Relaxed surfaces of ScNi (Pm-3m)

Miller indices refer to the conventional cell with roughly a = 3.1 Å. A slab's termination, or an adsorbate's site, needn't be the most stable one. Unless it was free, the lattice is the bulk crystal's, which may come from another functional.

A (211) slab (12 Ni and 12 Sc atoms), relaxed in r2SCAN:
24
Lattice="4.4496 0 0 0 5.4496 0 0 0 29.0292" pbc="T T F"
Sc 0 0.147 7.474
Ni 0 2.829 7.794
Sc 2.225 3.58 8.671
Ni 2.225 0.842 8.825
Ni 0 4.609 9.894
Sc 0 1.838 10.071
Ni 2.225 2.73 11.313
Sc 2.225 5.424 11.279
Ni 0 0.899 12.62
Sc 0 3.648 12.595
Sc 2.225 1.808 13.859
Ni 2.225 4.527 13.864
Sc 0 0.008 15.17
Ni 0 2.739 15.165
Ni 2.225 0.918 16.409
Sc 2.225 3.618 16.434
Ni 0 4.536 17.717
Sc 0 1.842 17.751
Sc 2.225 5.428 18.958
Ni 2.225 2.657 19.135
Ni 0 0.975 20.204
Sc 0 3.686 20.358
Ni 2.225 4.437 21.235
Sc 2.225 1.67 21.556

A (320) slab (30 Ni and 30 Sc atoms), relaxed in r2SCAN:
60
Lattice="3.1463 0 0 0 22.6884 0 0 0 27.9894" pbc="T T F"
Ni 1.573 22.66 7.679
Sc 0 1.989 7.907
Sc 0 13.474 7.93
Ni 1.573 4.009 8.68
Sc 0 6.162 8.742
Ni 1.573 15.348 8.679
Sc 0 17.515 8.742
Sc 0 10.418 9.443
Ni 1.573 8.218 9.494
Ni 1.573 19.552 9.504
Sc 0 21.783 9.526
Ni 1.573 12.664 9.843
Ni 1.573 1.331 9.973
Sc 0 3.528 10.604
Sc 0 14.889 10.631
Ni 1.573 5.733 10.913
Ni 1.573 17.082 10.896
Sc 0 7.88 11.443
Sc 0 19.224 11.474
Ni 1.573 10.115 11.641
Ni 1.573 21.434 11.8
Sc 0 12.203 12.109
Sc 0 0.867 12.176
Ni 1.573 3.062 12.754
Ni 1.573 14.405 12.764
Sc 0 5.266 13.144
Sc 0 16.626 13.166
Ni 1.573 7.392 13.673
Ni 1.573 18.761 13.715
Sc 0 9.6 13.955
Sc 0 20.942 14.034
Ni 1.573 0.461 14.317
Ni 1.573 11.781 14.275
Sc 0 2.588 14.845
Sc 0 13.916 14.823
Ni 1.573 4.792 15.235
Ni 1.573 16.137 15.225
Sc 0 6.987 15.813
Sc 0 18.339 15.88
Ni 1.573 9.108 16.189
Ni 1.573 20.427 16.348
Sc 0 11.318 16.516
Sc 0 22.662 16.547
Ni 1.573 2.121 17.076
Ni 1.573 13.46 17.093
Sc 0 4.325 17.385
Sc 0 15.653 17.359
Ni 1.573 6.523 18.017
Ni 1.573 17.878 18.146
Sc 0 8.759 18.463
Ni 1.573 10.99 18.485
Sc 0 20.124 18.546
Ni 1.573 22.324 18.495
Sc 0 1.692 19.247
Sc 0 13.027 19.247
Ni 1.573 3.845 19.309
Ni 1.573 15.194 19.31
Sc 0 5.865 20.083
Sc 0 17.068 20.059
Ni 1.573 7.882 20.31

A (320) slab (15 Ni and 15 Sc atoms), relaxed in r2SCAN with the first 12 atoms held:
30
Lattice="3.1463 0 0 0 11.3442 0 0 0 27.5531" pbc="T T F"
Sc 0 7.854 11.377
Ni 1.573 10.035 11.813
Sc 0 0.873 12.249
Ni 1.573 3.054 12.686
Sc 0 5.236 13.122
Ni 1.573 7.417 13.558
Sc 0 9.599 13.995
Ni 1.573 0.436 14.431
Sc 0 2.618 14.867
Ni 1.573 4.799 15.304
Sc 0 6.981 15.74
Ni 1.573 9.163 16.176
Ni 1.573 11.252 7.711
Sc 0 1.94 7.905
Ni 1.573 3.977 8.645
Sc 0 6.124 8.7
Ni 1.573 8.201 9.407
Sc 0 10.449 9.565
Ni 1.573 1.316 10.009
Sc 0 3.509 10.572
Ni 1.573 5.713 10.876
Sc 0 0.006 16.564
Ni 1.573 2.145 17.11
Sc 0 4.337 17.39
Ni 1.573 6.547 18.061
Sc 0 8.767 18.416
Ni 1.573 10.986 18.503
Sc 0 1.709 19.273
Ni 1.573 3.879 19.344
Sc 0 5.789 20.028
